Relaxed structures: In0.4375Al0.5625P/AlP on GaAs(001)

Each layer is strained to the substrate's lattice, and an alloy is one quasirandom cell.

A superlattice of the two layers (Al38In10P48), relaxed in r2SCAN:
96
Lattice="7.9917 0 0 0 7.9917 0 0 0 32.6801" pbc="T T T"
Al 4.011 4.01 0.737
In 7.969 4.009 0.765
Al 4.011 7.976 0.777
In 7.97 7.977 0.774
P 2.11 4.087 2.128
P 5.891 0.003 2.244
P 5.872 3.993 2.206
P 2.095 7.901 2.167
Al 2.046 5.976 3.539
Al 5.945 5.976 3.536
In 2.05 2.016 3.583
Al 5.943 2.016 3.551
P 7.988 5.894 4.788
P 7.875 2.097 4.912
P 3.999 5.992 4.925
P 4.12 1.997 5.053
Al 4.026 4.03 6.294
Al 7.954 4.032 6.277
Al 4.03 7.957 6.296
In 7.951 7.955 6.29
P 2.003 3.999 7.539
P 2.106 0.001 7.635
P 5.979 4.111 7.659
P 5.875 7.883 7.756
In 2.063 2.025 9.135
In 5.938 2.024 9.134
In 2.061 5.97 9.136
Al 5.944 5.973 9.136
P 7.888 5.989 10.448
P 0.004 2.002 10.569
P 4.116 5.972 10.666
P 4.002 2.013 10.785
In 7.952 4.035 12.037
Al 4.033 7.956 12.034
In 7.953 7.952 12.025
Al 4.032 4.027 12.064
P 2.09 4.116 13.408
P 2.096 7.869 13.392
P 5.897 3.999 13.537
P 5.892 7.987 13.52
In 2.032 1.994 14.794
Al 5.96 1.994 14.842
Al 2.032 5.997 14.83
Al 5.96 5.997 14.845
P 0.002 5.997 16.131
P 7.904 1.995 16.204
P 3.993 5.995 16.205
P 4.085 1.996 16.279
Al 4.009 4.011 17.54
Al 7.977 4.011 17.489
Al 4.009 7.976 17.542
Al 7.977 7.977 17.496
P 1.985 3.997 18.818
P 6.005 4.013 18.85
P 1.985 7.99 18.82
P 6.005 7.975 18.852
Al 1.991 1.999 20.141
Al 6 1.999 20.149
Al 1.991 5.993 20.145
Al 6 5.993 20.178
P 0.002 1.998 21.471
P 3.993 1.998 21.461
P 0.008 5.994 21.483
P 3.988 5.993 21.473
Al 0.003 0.002 22.791
Al 3.993 0.002 22.789
Al 0.003 3.994 22.791
Al 3.993 3.994 22.789
P 1.996 0.001 24.111
P 5.996 0 24.107
P 1.996 3.994 24.11
P 5.996 3.996 24.106
Al 1.993 1.999 25.427
Al 5.999 1.998 25.426
Al 1.993 5.993 25.428
Al 5.999 5.993 25.427
P 3.995 1.999 26.728
P 3.995 5.993 26.732
P 0.002 1.999 26.757
P 0.001 5.992 26.761
Al 3.994 0.003 28.041
Al 3.994 3.993 28.045
Al 0.003 0.003 28.081
Al 0.003 3.993 28.087
P 2.021 0.003 29.383
P 5.972 0.008 29.371
P 2.022 3.993 29.391
P 5.971 3.988 29.379
Al 2.036 1.994 30.713
Al 5.958 1.994 30.707
Al 2.037 5.997 30.703
Al 5.96 5.998 30.675
P 7.99 1.994 31.933
P 7.98 5.997 31.901
P 3.999 1.988 32.108
P 4.016 6.003 32.076
